Relaxed structures from a DFT study of these cases:
- Mo(CO)6 adsorbed on a full inhibitor layer of trimethoxy(propyl)silane (bound by Si(nPr)(OMe)3 → SiC5H13O2* + CH2O* + ½ H2; 2.0 per nm²) on bare Mo(110)
- the reaction [C5H13O2Si]* + Mo(CO)6 → [C5H13O2Si]Mo(CO)5* + CO at a full inhibitor layer of trimethoxy(propyl)silane (bound by Si(nPr)(OMe)3 → SiC5H13O2* + CH2O* + ½ H2; 2.0 per nm²) on bare Mo(110)
- the reaction Mo(CO)6 → Mo(CO)5* + CO* at a full inhibitor layer of trimethoxy(propyl)silane (bound by Si(nPr)(OMe)3 → SiC5H13O2* + CH2O* + ½ H2; 2.0 per nm²) on bare Mo(110)
- Mo(CO)6 adsorbed on a full inhibitor layer of trimethoxy(propyl)silane (bound by Si(nPr)(OMe)3 → SiC5H13O2* + CH2O* + ½ H2; 2.0 per nm²), less one molecule per cell, on bare Mo(110)
- the reaction Mo(CO)6 → Mo(CO)5* + CO* at a full inhibitor layer of trimethoxy(propyl)silane (bound by Si(nPr)(OMe)3 → SiC5H13O2* + CH2O* + ½ H2; 2.0 per nm²), less one molecule per cell, on bare Mo(110)

They can include metastable forms and reference structures, such as a clean host or a free molecule. Learned potentials proposed many of the starting structures, and made any amorphous part.

A slab (C24H45Mo89O15Si3), relaxed in r2SCAN+rVV10 with the first 44 atoms held:
176
Lattice="12.9631 0 0 -6.1003 11.8623 0 0 0 30" pbc="T T F"
Mo 6.482 0 6
Mo 9.15 0.539 6
Mo 11.819 1.078 6
Mo 1.525 1.618 6
Mo 4.194 2.157 6
Mo 6.863 2.696 6
Mo 9.532 3.235 6
Mo -0.762 3.774 6
Mo 1.906 4.314 6
Mo 4.575 4.853 6
Mo 7.244 5.392 6
Mo -3.05 5.931 6
Mo -0.381 6.47 6
Mo 2.288 7.01 6
Mo 4.957 7.549 6
Mo 7.625 8.088 6
Mo -2.669 8.627 6
Mo 0 9.166 6
Mo 2.669 9.706 6
Mo 5.338 10.245 6
Mo -4.957 10.784 6
Mo -2.288 11.323 6
Mo 0 0 8.223
Mo 2.669 0.539 8.223
Mo 5.338 1.078 8.223
Mo 8.007 1.618 8.223
Mo 10.676 2.157 8.223
Mo 0.381 2.696 8.223
Mo 3.05 3.235 8.223
Mo 5.719 3.774 8.223
Mo 8.388 4.314 8.223
Mo -1.906 4.853 8.223
Mo 0.763 5.392 8.223
Mo 3.431 5.931 8.223
Mo 6.1 6.47 8.223
Mo 8.769 7.01 8.223
Mo -1.525 7.549 8.223
Mo 1.144 8.088 8.223
Mo 3.813 8.627 8.223
Mo 6.482 9.166 8.223
Mo -3.813 9.706 8.223
Mo -1.144 10.245 8.223
Mo 1.525 10.784 8.223
Mo 4.194 11.323 8.223
Mo 4.194 2.178 10.42
Mo 7.218 5.407 10.437
Mo -0.379 6.481 10.397
Mo 2.665 9.706 10.424
Mo -4.991 10.785 10.441
Mo -2.302 11.312 10.434
Mo 0.4 11.86 10.441
Mo 9.151 0.539 10.502
Mo 11.816 1.068 10.469
Mo 1.52 1.617 10.453
Mo 6.876 2.702 10.479
Mo 9.538 3.212 10.475
Mo -0.763 3.756 10.464
Mo 1.915 4.319 10.459
Mo 4.576 4.855 10.479
Mo 9.904 5.934 10.472
Mo 2.302 7.006 10.457
Mo 4.97 7.553 10.46
Mo 7.638 8.102 10.478
Mo -2.663 8.624 10.456
Mo 0.013 9.183 10.463
Mo 5.324 10.244 10.466
Mo 5.258 1.093 12.475
Mo 0.014 0.007 12.562
Mo 2.662 0.557 12.597
Mo 0.446 2.711 12.637
Mo 3.046 3.216 12.61
Mo 8.406 4.317 12.613
Mo -1.849 4.877 12.616
Mo 0.721 5.42 12.551
Mo 6.119 6.44 12.559
Mo -1.499 7.572 12.607
Mo 1.116 8.09 12.596
Mo 3.85 8.62 12.592
Mo -3.818 9.777 12.577
Mo 4.216 11.303 12.634
Mo 10.665 2.151 12.689
Mo 5.787 3.814 12.727
Mo 3.47 5.925 12.683
Mo 8.803 6.967 12.676
Mo 6.516 9.154 12.723
Mo -1.187 10.19 12.693
Mo 1.502 10.78 12.67
Mo 7.988 1.603 12.75
C 1.52 4.168 14.31
O 2.919 4.457 14.277
O -2.771 7.635 14.276
C -2.556 9.049 14.329
O 0.244 10.557 14.36
C 1.174 9.527 14.458
H 0.995 5.15 14.563
H 0.683 8.518 14.611
H -3.556 9.547 14.578
Si 5.844 1.71 14.79
Si 9.592 4.008 14.816
O 10.336 2.436 14.892
O 5.687 3.399 14.941
O -1.925 4.94 14.852
O 6.354 8.858 14.924
O 7.54 1.499 14.991
Si 4.632 8.926 14.979
H 1.282 3.509 15.156
H -1.923 9.321 15.177
H 1.896 9.699 15.257
H 3.092 0.921 15.368
H -0.643 6.391 15.509
H 9.104 0.335 15.612
H 11.507 0.977 15.715
H 4.458 6.619 15.683
H -0.758 2.609 15.784
H 2.115 7.387 15.762
O 4.316 10.362 15.799
C 11.281 2.031 15.883
C -1.213 5.553 15.915
H 7.651 6.011 15.937
H 8.118 8.505 15.911
C 8.165 0.711 16.005
C 7.234 9.139 16.006
H 7.533 10.192 15.982
C 5.337 4.139 16.105
H 4.264 4.319 16.109
H 5.864 5.089 16.079
C 4.205 7.541 16.216
H -0.838 11.731 16.239
C 5.032 0.938 16.314
H 1.431 11.726 16.276
C 3.514 1.118 16.366
H -0.53 4.837 16.384
C 8.846 4.313 16.527
H 3.261 2.161 16.588
H 9.173 6.458 16.626
H 8.011 3.616 16.651
C 8.348 5.746 16.742
H -1.907 5.93 16.668
C 2.743 7.469 16.657
H 8.345 1.333 16.888
H 10.86 2.171 16.883
O -0.378 8.798 16.913
H 5.631 3.585 17
H 6.74 8.92 16.953
H 2.597 5.345 17.055
H 4.864 7.572 17.096
H -3.054 11.008 17.115
H 5.494 1.294 17.245
H 2.451 8.405 17.151
C 4.488 10.578 17.188
H 9.581 4.058 17.304
C 2.842 0.191 17.371
H 1.757 0.324 17.382
H 5.448 11.065 17.39
C 2.431 6.292 17.574
H 3.69 11.232 17.551
H 4.448 9.645 17.758
H 1.386 6.308 17.902
C -0.74 8.643 17.984
C 7.692 5.943 18.104
H 6.858 5.251 18.243
H 7.308 6.958 18.226
H 3.214 0.366 18.385
H 3.06 6.302 18.469
H 8.404 5.754 18.912
O -4.349 9.155 19.027
C -3.291 8.859 19.338
O -1.808 5.271 19.397
C -1.67 6.391 19.577
Mo -1.373 8.396 19.914
C -1.032 10.396 20.24
O -0.834 11.507 20.412
C 0.564 7.999 20.479
O 1.643 7.791 20.787
C -2.011 8.172 21.857
O -2.365 8.047 22.934

A slab (C24H45Mo89O15Si3), relaxed in r2SCAN+rVV10 with the first 44 atoms held:
176
Lattice="12.9631 0 0 -6.1003 11.8623 0 0 0 30" pbc="T T F"
Mo 6.482 0 6
Mo 9.15 0.539 6
Mo 11.819 1.078 6
Mo 1.525 1.618 6
Mo 4.194 2.157 6
Mo 6.863 2.696 6
Mo 9.532 3.235 6
Mo -0.762 3.774 6
Mo 1.906 4.314 6
Mo 4.575 4.853 6
Mo 7.244 5.392 6
Mo -3.05 5.931 6
Mo -0.381 6.47 6
Mo 2.288 7.01 6
Mo 4.957 7.549 6
Mo 7.625 8.088 6
Mo -2.669 8.627 6
Mo 0 9.166 6
Mo 2.669 9.706 6
Mo 5.338 10.245 6
Mo -4.957 10.784 6
Mo -2.288 11.323 6
Mo 0 0 8.223
Mo 2.669 0.539 8.223
Mo 5.338 1.078 8.223
Mo 8.007 1.618 8.223
Mo 10.676 2.157 8.223
Mo 0.381 2.696 8.223
Mo 3.05 3.235 8.223
Mo 5.719 3.774 8.223
Mo 8.388 4.314 8.223
Mo -1.906 4.853 8.223
Mo 0.763 5.392 8.223
Mo 3.431 5.931 8.223
Mo 6.1 6.47 8.223
Mo 8.769 7.01 8.223
Mo -1.525 7.549 8.223
Mo 1.144 8.088 8.223
Mo 3.813 8.627 8.223
Mo 6.482 9.166 8.223
Mo -3.813 9.706 8.223
Mo -1.144 10.245 8.223
Mo 1.525 10.784 8.223
Mo 4.194 11.323 8.223
Mo 4.194 2.178 10.42
Mo 7.22 5.407 10.437
Mo -0.379 6.482 10.398
Mo 2.666 9.705 10.426
Mo -4.992 10.785 10.441
Mo -2.303 11.312 10.434
Mo 0.401 11.861 10.44
Mo 9.151 0.54 10.502
Mo 11.817 1.07 10.469
Mo 1.521 1.617 10.452
Mo 6.878 2.702 10.479
Mo 9.538 3.213 10.476
Mo -0.762 3.757 10.465
Mo 1.915 4.32 10.459
Mo 4.576 4.856 10.478
Mo 9.905 5.934 10.473
Mo 2.303 7.007 10.457
Mo 4.971 7.555 10.46
Mo 7.639 8.102 10.478
Mo -2.664 8.624 10.456
Mo 0.014 9.184 10.465
Mo 5.324 10.245 10.466
Mo 5.257 1.093 12.474
Mo 0.015 0.012 12.559
Mo 2.663 0.558 12.597
Mo 0.447 2.712 12.637
Mo 3.046 3.218 12.609
Mo 8.406 4.319 12.614
Mo -1.848 4.877 12.618
Mo 0.722 5.421 12.552
Mo 6.122 6.441 12.558
Mo -1.5 7.573 12.609
Mo 1.117 8.091 12.598
Mo 3.853 8.622 12.597
Mo -3.816 9.778 12.576
Mo 4.215 11.307 12.633
Mo 10.664 2.153 12.689
Mo 5.787 3.817 12.722
Mo 3.472 5.929 12.681
Mo 8.804 6.966 12.679
Mo 6.514 9.151 12.725
Mo -1.188 10.19 12.693
Mo 1.501 10.783 12.672
Mo 7.986 1.603 12.75
C 1.53 4.173 14.31
O 2.928 4.461 14.276
O -2.772 7.638 14.279
C -2.556 9.051 14.329
O 0.24 10.559 14.361
C 1.172 9.531 14.46
H 1.005 5.157 14.56
H 0.686 8.52 14.613
H -3.555 9.552 14.578
Si 5.841 1.719 14.787
Si 9.587 4.005 14.821
O 10.334 2.433 14.89
O 5.677 3.408 14.93
O -1.937 4.945 14.855
O 6.366 8.931 14.923
O 7.535 1.508 14.996
Si 4.645 8.961 14.981
H 1.292 3.516 15.157
H -1.923 9.324 15.177
H 1.894 9.706 15.258
H 3.083 0.922 15.352
H 9.081 0.322 15.618
H -0.69 6.408 15.551
H 11.501 0.97 15.711
H 4.52 6.655 15.711
H 2.159 7.376 15.748
H -0.752 2.597 15.769
O 4.299 10.395 15.793
C 11.284 2.026 15.877
C -1.196 5.515 15.923
H 8.115 8.412 15.862
C 8.155 0.725 16.016
H 7.698 6.034 15.97
C 7.274 9.094 16.004
H 7.637 10.126 16.032
C 5.359 4.168 16.09
H 4.295 4.4 16.084
H 5.934 5.09 16.064
C 4.24 7.579 16.228
H -0.861 11.746 16.24
C 5.016 0.955 16.307
C 3.5 1.148 16.345
H -0.454 4.805 16.3
H 1.407 11.758 16.31
H 3.255 2.201 16.532
C 8.85 4.301 16.539
C 2.773 7.489 16.649
H 7.999 3.621 16.653
H -1.865 5.795 16.738
H 9.226 6.435 16.675
C 8.385 5.741 16.775
H 8.357 1.359 16.886
H 10.871 2.173 16.879
O -0.379 8.773 16.904
H 6.777 8.855 16.946
H 5.616 3.602 16.988
H 2.661 5.373 17.106
H 4.883 7.636 17.118
H 2.458 8.43 17.117
H 5.473 1.312 17.24
C 4.532 10.622 17.171
H -3.075 11.069 17.161
H 9.578 4.017 17.312
H 5.552 10.98 17.347
C 2.816 0.26 17.376
H 1.731 0.391 17.367
H 3.838 11.388 17.527
C 2.467 6.331 17.594
H 4.375 9.718 17.768
H 1.416 6.335 17.902
C -0.739 8.654 17.981
C 7.723 5.932 18.135
H 6.869 5.261 18.255
H 7.364 6.954 18.272
H 3.175 0.472 18.387
H 3.08 6.379 18.498
H 8.422 5.71 18.946
O -4.346 9.201 19.01
C -3.286 8.921 19.332
O -1.81 5.339 19.486
C -1.668 6.462 19.642
Mo -1.367 8.475 19.918
C -1.007 10.483 20.171
O -0.794 11.597 20.3
C 0.568 8.086 20.492
O 1.648 7.883 20.8
C -2 8.316 21.87
O -2.352 8.23 22.953

A slab (C24H45Mo89O15Si3), relaxed in r2SCAN+rVV10 with the first 44 atoms held:
176
Lattice="12.9631 0 0 -6.1003 11.8623 0 0 0 30" pbc="T T F"
Mo 6.482 0 6
Mo 9.15 0.539 6
Mo 11.819 1.078 6
Mo 1.525 1.618 6
Mo 4.194 2.157 6
Mo 6.863 2.696 6
Mo 9.532 3.235 6
Mo -0.762 3.774 6
Mo 1.906 4.314 6
Mo 4.575 4.853 6
Mo 7.244 5.392 6
Mo -3.05 5.931 6
Mo -0.381 6.47 6
Mo 2.288 7.01 6
Mo 4.957 7.549 6
Mo 7.625 8.088 6
Mo -2.669 8.627 6
Mo 0 9.166 6
Mo 2.669 9.706 6
Mo 5.338 10.245 6
Mo -4.957 10.784 6
Mo -2.288 11.323 6
Mo 0 0 8.223
Mo 2.669 0.539 8.223
Mo 5.338 1.078 8.223
Mo 8.007 1.618 8.223
Mo 10.676 2.157 8.223
Mo 0.381 2.696 8.223
Mo 3.05 3.235 8.223
Mo 5.719 3.774 8.223
Mo 8.388 4.314 8.223
Mo -1.906 4.853 8.223
Mo 0.763 5.392 8.223
Mo 3.431 5.931 8.223
Mo 6.1 6.47 8.223
Mo 8.769 7.01 8.223
Mo -1.525 7.549 8.223
Mo 1.144 8.088 8.223
Mo 3.813 8.627 8.223
Mo 6.482 9.166 8.223
Mo -3.813 9.706 8.223
Mo -1.144 10.245 8.223
Mo 1.525 10.784 8.223
Mo 4.194 11.323 8.223
Mo 1.537 1.604 10.443
Mo 7.233 5.405 10.436
Mo -0.376 6.449 10.428
Mo 2.29 7.013 10.42
Mo 4.969 7.542 10.448
Mo -2.657 8.615 10.439
Mo 2.663 9.72 10.403
Mo -4.965 10.762 10.394
Mo -2.261 11.311 10.413
Mo 6.494 0.023 10.456
Mo 9.15 0.538 10.497
Mo 11.824 1.084 10.474
Mo 4.197 2.173 10.475
Mo 6.878 2.712 10.491
Mo 9.534 3.225 10.46
Mo -0.781 3.764 10.455
Mo 1.9 4.324 10.485
Mo 4.572 4.849 10.481
Mo 9.912 5.925 10.491
Mo 7.63 8.088 10.459
Mo 0.026 9.184 10.454
Mo 5.335 10.255 10.473
Mo 6.134 6.472 12.548
Mo -3.85 9.769 12.546
Mo 2.635 0.464 12.576
Mo 5.279 1.108 12.561
Mo 8.439 4.362 12.645
Mo 0.779 5.399 12.562
Mo -1.474 7.578 12.558
Mo 1.116 8.13 12.571
Mo 3.831 8.627 12.55
Mo -1.18 10.2 12.64
Mo 7.98 1.65 12.712
Mo 10.667 2.149 12.665
Mo 0.396 2.739 12.723
Mo 5.83 3.866 12.658
Mo -1.909 4.844 12.703
Mo 3.437 5.943 12.725
Mo 8.777 7.01 12.665
Mo 6.493 9.168 12.715
Mo 1.502 10.778 12.682
Mo 4.128 11.25 12.664
Mo 6.819 11.84 12.671
Mo 3.061 3.22 12.799
C 3.71 1.655 14.019
C 11.786 0.743 14.077
O -2.794 7.826 14.133
C -2.505 9.214 14.274
O 0.183 10.626 14.328
O 3.29 4.755 14.411
C 2.17 5.587 14.492
C 1.075 9.565 14.483
H -3.483 9.734 14.543
C -0.036 3.242 14.628
H 0.557 8.578 14.639
H 1.238 5.03 14.701
O 4.878 1.24 14.772
O 10.879 1.234 14.77
O -2.03 5.429 14.845
O 6.222 8.831 14.895
Mo 1.687 1.425 15.042
O 7.469 1.542 14.955
O 5.862 3.678 14.968
Si 9.278 4.989 15.025
Si 4.494 8.865 14.977
H 8.868 0.06 15.175
H 5.91 5.709 15.243
H 2.297 6.378 15.226
H -1.902 9.397 15.169
H -0.292 6.419 15.294
H 1.795 9.747 15.282
Si 6.025 2.137 15.539
O 8.477 6.322 15.633
O 4.153 10.373 15.606
O -0.461 3.594 15.667
H 8.05 9.251 15.7
C 8.173 0.6 15.804
C -1.239 6.174 15.778
H 6.864 10.563 15.837
C 5.81 4.816 15.86
C 7.01 9.484 15.893
H 9.97 2.899 15.978
H 4.149 6.671 16.024
H -1.748 7.101 16.033
C -3.604 11.788 15.971
H 1.367 11.767 16.25
C 2.54 2.653 16.285
H 8.317 3.234 16.397
C 9.317 3.676 16.387
H 4.858 4.812 16.382
C 4.113 7.686 16.42
H 1.951 7.885 16.467
C 0.446 1.146 16.57
H 8.722 1.149 16.564
H 6.651 4.785 16.552
O -3.198 10.917 16.629
H -1.044 5.578 16.666
H -3.759 7.939 16.697
C 8.763 6.955 16.871
H 6.737 9.111 16.882
H -0.478 11.089 16.858
C 4.283 10.81 16.952
H 4.771 11.782 16.958
O 3.025 3.375 17.056
H 4.944 7.741 17.14
C 2.79 7.867 17.173
C 5.939 2.063 17.393
H 7.83 7.084 17.429
H 3.295 10.907 17.413
H 9.455 6.379 17.483
O -0.101 0.98 17.576
H 4.869 10.117 17.558
H 4.085 1.004 17.709
H 5.519 3.025 17.702
H 2.507 5.783 17.71
H 2.765 8.838 17.673
H 6.963 2.053 17.78
C 9.728 3.944 17.843
H -2.296 4.501 17.883
C -0.46 11.403 17.905
C 5.111 0.957 18.073
H 10.668 2.02 18.166
C 2.549 6.761 18.194
H 8.975 4.562 18.341
H 0.563 11.312 18.283
H -1.085 10.701 18.458
C 9.91 2.651 18.633
H 8.978 2.081 18.686
H 1.611 6.91 18.735
H 3.357 6.729 18.929
H 5.064 1.197 19.139
H 10.228 2.852 19.658

A slab (C24H45Mo89O15Si3), relaxed in r2SCAN+rVV10 with the first 44 atoms held:
176
Lattice="12.9631 0 0 -6.1003 11.8623 0 0 0 30" pbc="T T F"
Mo 6.482 0 6
Mo 9.15 0.539 6
Mo 11.819 1.078 6
Mo 1.525 1.618 6
Mo 4.194 2.157 6
Mo 6.863 2.696 6
Mo 9.532 3.235 6
Mo -0.762 3.774 6
Mo 1.906 4.314 6
Mo 4.575 4.853 6
Mo 7.244 5.392 6
Mo -3.05 5.931 6
Mo -0.381 6.47 6
Mo 2.288 7.01 6
Mo 4.957 7.549 6
Mo 7.625 8.088 6
Mo -2.669 8.627 6
Mo 0 9.166 6
Mo 2.669 9.706 6
Mo 5.338 10.245 6
Mo -4.957 10.784 6
Mo -2.288 11.323 6
Mo 0 0 8.223
Mo 2.669 0.539 8.223
Mo 5.338 1.078 8.223
Mo 8.007 1.618 8.223
Mo 10.676 2.157 8.223
Mo 0.381 2.696 8.223
Mo 3.05 3.235 8.223
Mo 5.719 3.774 8.223
Mo 8.388 4.314 8.223
Mo -1.906 4.853 8.223
Mo 0.763 5.392 8.223
Mo 3.431 5.931 8.223
Mo 6.1 6.47 8.223
Mo 8.769 7.01 8.223
Mo -1.525 7.549 8.223
Mo 1.144 8.088 8.223
Mo 3.813 8.627 8.223
Mo 6.482 9.166 8.223
Mo -3.813 9.706 8.223
Mo -1.144 10.245 8.223
Mo 1.525 10.784 8.223
Mo 4.194 11.323 8.223
Mo 6.496 -0.001 10.446
Mo 11.798 1.086 10.441
Mo 4.192 2.174 10.427
Mo 7.218 5.396 10.439
Mo -0.376 6.481 10.396
Mo -2.656 8.616 10.434
Mo 2.667 9.717 10.412
Mo -4.988 10.789 10.427
Mo 9.142 0.544 10.501
Mo 1.527 1.618 10.451
Mo 6.874 2.704 10.487
Mo 9.528 3.212 10.484
Mo -0.755 3.759 10.457
Mo 1.921 4.322 10.453
Mo 4.586 4.864 10.5
Mo 9.901 5.925 10.469
Mo 2.302 7.006 10.455
Mo 4.977 7.549 10.471
Mo 7.629 8.09 10.492
Mo 0.016 9.189 10.457
Mo 5.322 10.244 10.458
Mo -2.302 11.306 10.455
Mo 5.251 1.104 12.484
Mo 0.735 5.423 12.545
Mo 0.005 0.012 12.551
Mo 2.655 0.552 12.627
Mo 0.461 2.725 12.621
Mo 3.048 3.21 12.62
Mo 8.437 4.272 12.632
Mo -1.856 4.867 12.61
Mo 8.813 6.952 12.628
Mo -1.49 7.576 12.561
Mo 1.107 8.088 12.592
Mo 3.822 8.618 12.564
Mo -3.817 9.771 12.644
Mo 4.201 11.287 12.636
Mo 10.705 2.14 12.659
Mo 5.805 3.837 12.738
Mo 3.463 5.939 12.692
Mo 6.093 6.478 12.659
Mo 6.541 9.157 12.701
Mo -1.19 10.186 12.697
Mo 1.496 10.776 12.68
Mo 7.987 1.605 12.775
C -5.067 10.745 14.07
O -2.73 7.524 14.21
C 1.511 4.163 14.301
O 2.911 4.456 14.278
C -2.469 8.926 14.386
O 0.235 10.6 14.353
C 1.129 9.54 14.485
H 0.973 5.141 14.561
O 6.213 7.854 14.627
H 0.607 8.552 14.634
Si 5.729 1.737 14.822
Si 9.717 3.905 14.819
H -3.401 9.397 14.764
H 3.754 11.043 14.773
O 10.572 2.382 14.901
O 5.734 3.451 14.916
O -1.843 4.903 14.863
Si 4.538 8.336 14.944
O 7.404 1.431 15.026
H 5.554 11.294 15.042
H 1.271 3.499 15.14
H 8.102 7.283 15.235
H -1.737 9.09 15.182
H 1.84 9.686 15.302
O -5.167 10.907 15.28
H -0.613 1.445 15.381
H -0.712 6.502 15.472
C 4.61 10.99 15.493
H 3.964 6.109 15.646
H -2.176 11.315 15.559
C 7.214 7.749 15.666
C 11.678 2.194 15.801
H 1.808 7.275 15.767
H -0.739 3.128 15.931
H 5.911 5.213 15.924
C -1.373 5.752 15.909
H 7.452 8.747 16.035
O 4.7 9.678 16.037
C 5.484 4.226 16.084
C 7.996 0.907 16.209
H 3.861 1.979 16.211
C 3.904 7.063 16.169
H 1.878 11.677 16.193
H 9.022 1.26 16.259
H 4.411 4.304 16.253
H 4.358 11.682 16.29
C 4.711 1.295 16.353
H 7.916 3.619 16.368
H -2.203 6.257 16.404
C 8.862 4.154 16.476
H 8.578 5.216 16.493
H 6.827 7.121 16.467
C -1.935 11.738 16.541
H -0.813 5.156 16.636
C 2.46 7.221 16.646
H 11.31 1.858 16.772
H -0.057 10.662 16.762
H 2.027 5.121 16.937
H 5.958 3.768 16.953
H 4.575 6.993 17.037
H 7.453 1.252 17.09
H -2.886 11.794 17.079
H 2.331 8.164 17.189
H 5.2 1.631 17.277
C -0.993 10.814 17.301
C 2.012 6.05 17.515
H -1.449 9.834 17.464
H 9.71 2.699 17.837
C 9.501 3.771 17.816
O 0.5 0.493 17.887
H 10.463 4.272 17.947
H 1 6.197 17.898
C 6.61 11.495 17.952
H -0.753 11.227 18.285
H 2.672 5.918 18.373
Mo 5.284 9.987 18.41
C 6.848 8.693 18.575
C 3.744 11.304 18.666
O 7.732 8.007 18.835
H 7.642 3.565 18.912
O 9.019 0.176 18.983
C 8.587 4.109 18.989
H 8.357 5.177 19.013
C 4.084 8.551 19.212
O 3.473 7.803 19.83
H 9.045 3.839 19.943
C 5.706 10.421 20.256
O 5.955 10.681 21.352

A slab (C23H45Mo89O14Si3), relaxed in r2SCAN+rVV10 with the first 44 atoms held:
174
Lattice="12.9631 0 0 -6.1003 11.8623 0 0 0 30" pbc="T T F"
Mo 6.482 0 6
Mo 9.15 0.539 6
Mo 11.819 1.078 6
Mo 1.525 1.618 6
Mo 4.194 2.157 6
Mo 6.863 2.696 6
Mo 9.532 3.235 6
Mo -0.762 3.774 6
Mo 1.906 4.314 6
Mo 4.575 4.853 6
Mo 7.244 5.392 6
Mo -3.05 5.931 6
Mo -0.381 6.47 6
Mo 2.288 7.01 6
Mo 4.957 7.549 6
Mo 7.625 8.088 6
Mo -2.669 8.627 6
Mo 0 9.166 6
Mo 2.669 9.706 6
Mo 5.338 10.245 6
Mo -4.957 10.784 6
Mo -2.288 11.323 6
Mo 0 0 8.223
Mo 2.669 0.539 8.223
Mo 5.338 1.078 8.223
Mo 8.007 1.618 8.223
Mo 10.676 2.157 8.223
Mo 0.381 2.696 8.223
Mo 3.05 3.235 8.223
Mo 5.719 3.774 8.223
Mo 8.388 4.314 8.223
Mo -1.906 4.853 8.223
Mo 0.763 5.392 8.223
Mo 3.431 5.931 8.223
Mo 6.1 6.47 8.223
Mo 8.769 7.01 8.223
Mo -1.525 7.549 8.223
Mo 1.144 8.088 8.223
Mo 3.813 8.627 8.223
Mo 6.482 9.166 8.223
Mo -3.813 9.706 8.223
Mo -1.144 10.245 8.223
Mo 1.525 10.784 8.223
Mo 4.194 11.323 8.223
Mo 4.197 2.179 10.423
Mo 7.219 5.397 10.44
Mo -0.378 6.484 10.394
Mo -2.664 8.634 10.449
Mo 2.663 9.717 10.41
Mo -4.987 10.79 10.434
Mo -2.298 11.313 10.441
Mo 6.5 0 10.45
Mo 9.149 0.543 10.501
Mo 11.814 1.07 10.465
Mo 1.524 1.617 10.452
Mo 6.88 2.703 10.489
Mo 9.535 3.212 10.478
Mo -0.759 3.757 10.459
Mo 1.917 4.319 10.457
Mo 4.584 4.862 10.494
Mo 9.903 5.93 10.467
Mo 2.298 7.003 10.454
Mo 4.965 7.542 10.463
Mo 7.625 8.094 10.489
Mo 0.016 9.188 10.465
Mo 5.326 10.241 10.46
Mo 5.248 1.106 12.491
Mo 0.723 5.421 12.546
Mo 2.661 0.551 12.597
Mo 0.458 2.712 12.629
Mo 3.051 3.218 12.617
Mo 8.435 4.294 12.634
Mo -1.857 4.875 12.61
Mo 6.089 6.468 12.646
Mo 8.821 6.96 12.626
Mo -1.487 7.575 12.582
Mo 1.107 8.095 12.6
Mo 3.81 8.618 12.555
Mo -3.816 9.781 12.606
Mo 4.222 11.295 12.626
Mo -6.065 11.853 12.55
Mo 10.695 2.144 12.68
Mo 5.806 3.833 12.736
Mo 3.457 5.932 12.688
Mo 6.538 9.143 12.657
Mo -1.203 10.2 12.7
Mo 1.498 10.783 12.683
Mo 7.998 1.603 12.766
O -2.78 7.603 14.225
C 1.503 4.158 14.306
O 2.903 4.45 14.284
O 0.225 10.599 14.35
C -2.572 9.011 14.351
C 1.121 9.539 14.484
H 0.964 5.133 14.565
O 6.203 7.921 14.64
H 0.595 8.554 14.641
H -3.571 9.488 14.645
Si 5.763 1.744 14.825
Si 9.712 3.935 14.821
H 3.888 11.133 14.773
O 10.58 2.413 14.917
O 5.769 3.458 14.92
O -1.851 4.937 14.869
Si 4.51 8.345 14.931
O 7.44 1.433 15.016
H 5.698 11.17 15.044
H 1.265 3.492 15.144
H -1.919 9.23 15.201
H -0.575 1.525 15.349
H 8.119 7.467 15.259
H 1.835 9.692 15.297
H -0.734 6.548 15.465
C 4.721 10.985 15.506
H 3.98 6.11 15.645
H -2.151 11.342 15.627
H 1.79 7.179 15.706
C 7.186 7.829 15.692
C 11.696 2.237 15.803
H 5.918 5.235 15.902
C -1.391 5.797 15.907
H -0.749 3.184 15.956
C 5.5 4.245 16.074
H 7.338 8.814 16.138
O 4.642 9.679 16.058
H 1.956 11.661 16.137
C 8.054 0.891 16.179
H 9.075 1.26 16.225
H 4.425 4.314 16.232
C 3.882 7.068 16.155
H 3.924 1.997 16.254
H 4.547 11.715 16.29
C 4.776 1.314 16.383
H 7.924 3.606 16.37
H -2.227 6.302 16.394
H 6.835 7.127 16.448
C 8.854 4.167 16.479
H 8.541 5.221 16.501
H -0.83 5.213 16.642
C 2.425 7.188 16.599
C -1.866 11.761 16.599
H 0.017 10.684 16.743
H 11.352 1.858 16.768
H 5.972 3.806 16.954
H 2.048 5.09 16.971
H 4.536 7.026 17.04
H 7.516 1.207 17.074
H 2.245 8.148 17.096
H -2.788 11.825 17.184
H 5.289 1.66 17.29
C -0.897 10.832 17.318
C 2.01 6.04 17.513
H -1.344 9.85 17.491
O 0.647 0.049 17.688
H 9.788 2.734 17.804
C 9.508 3.789 17.812
H 0.996 6.175 17.897
C 6.651 11.18 17.897
H 10.434 4.35 17.964
H -0.621 11.24 18.295
H 2.677 5.957 18.373
Mo 5.127 9.925 18.441
C 6.423 8.377 18.695
C 3.821 11.477 18.669
H 7.664 3.419 18.888
O 9.218 0.463 18.995
C 8.568 4.026 18.989
H 8.262 5.073 19.044
O 7.152 7.547 19.01
C 3.652 8.741 19.223
O 2.879 8.138 19.814
H 9.038 3.759 19.937
C 5.595 10.328 20.287
O 5.874 10.576 21.377
